LaPtSbO (P4/nmm)

This crystal was derived from LaIrSbO (P4/nmm; itself a constructed crystal) by replacing Ir by Pt.

We optimised the atoms and lattice with plane-wave r2SCAN in our DFT code, keeping the symmetry. For comparison we relaxed it with the hybrid HSE06 (our DFT code), PBEsol (our DFT code) and the machine-learned potential PET-MAD-S 1.6.

Computing times, on virtual CPUs of a shared AMD EPYC server
Method | k-points | One run
r2SCAN (our DFT code) | 9×9×4 | 62 s on 1 CPU
r2SCAN (VASP) | 9×9×4 | not given
PBEsol (our DFT code) | 9×9×4 | 36 s on 1 CPU
mBEEF (VASP) | 9×9×4 | not given
r2SCAN+rVV10 (our DFT code) | 9×9×4 | 37 s on 1 CPU
HSE06 (our DFT code) | 7×7×3 | 38 s on 4 CPUs
HISS (our DFT code) | 7×7×3 | 38 s on 4 CPUs
PET-MAD-S 1.6 | n/a | under 1 s on 1 CPU
One run is the wall time to compute the 8-atom cell from scratch, at fixed geometry with those k-points, plus any analysis of its bands, orbitals and charges, which differs between methods.

A machine-learned potential finds that this structure, once disturbed, distorts and gains at least 31 meV per atom. HSE06 tends to make a metal's bands too wide and its moments too large, so a GGA is often nearer to measurement. The density of states is a broadened average over interpolated bands, and can be 20% or more from the value at the Fermi level itself.

Property | r2SCAN | HSE06 | PBEsol | PET-MAD-S 1.6
Formation energy (eV/atom) | −1.981 | −1.940 | −1.830 | n/a
Volume per atom (Å³) | 20.62 | 20.47 | 19.83 | 20.23
Density of states at E_F (states/eV per atom) | 0.40 | 0.30 | 0.43 | n/a

It has no band gap in r2SCAN, and the states at the Fermi level are mainly Sb p and Pt d. It has none in HSE06 or HISS either.

At 0 K, HSE06 finds it unstable, with imaginary vibration at the zone centre (down to 34i cm⁻¹).

The crystal is tetragonal (P4/nmm). Its primitive cell in extended XYZ format, in Å:
8
Lattice="4.3576 0 0 0 4.3576 0 0 0 8.6862" pbc="T T T"
O 0 0 4.343
O 2.179 2.179 4.343
Sb 2.179 0 7.205
Sb 0 2.179 1.481
La 2.179 0 3.252
La 0 2.179 5.434
Pt 0 0 0
Pt 2.179 2.179 0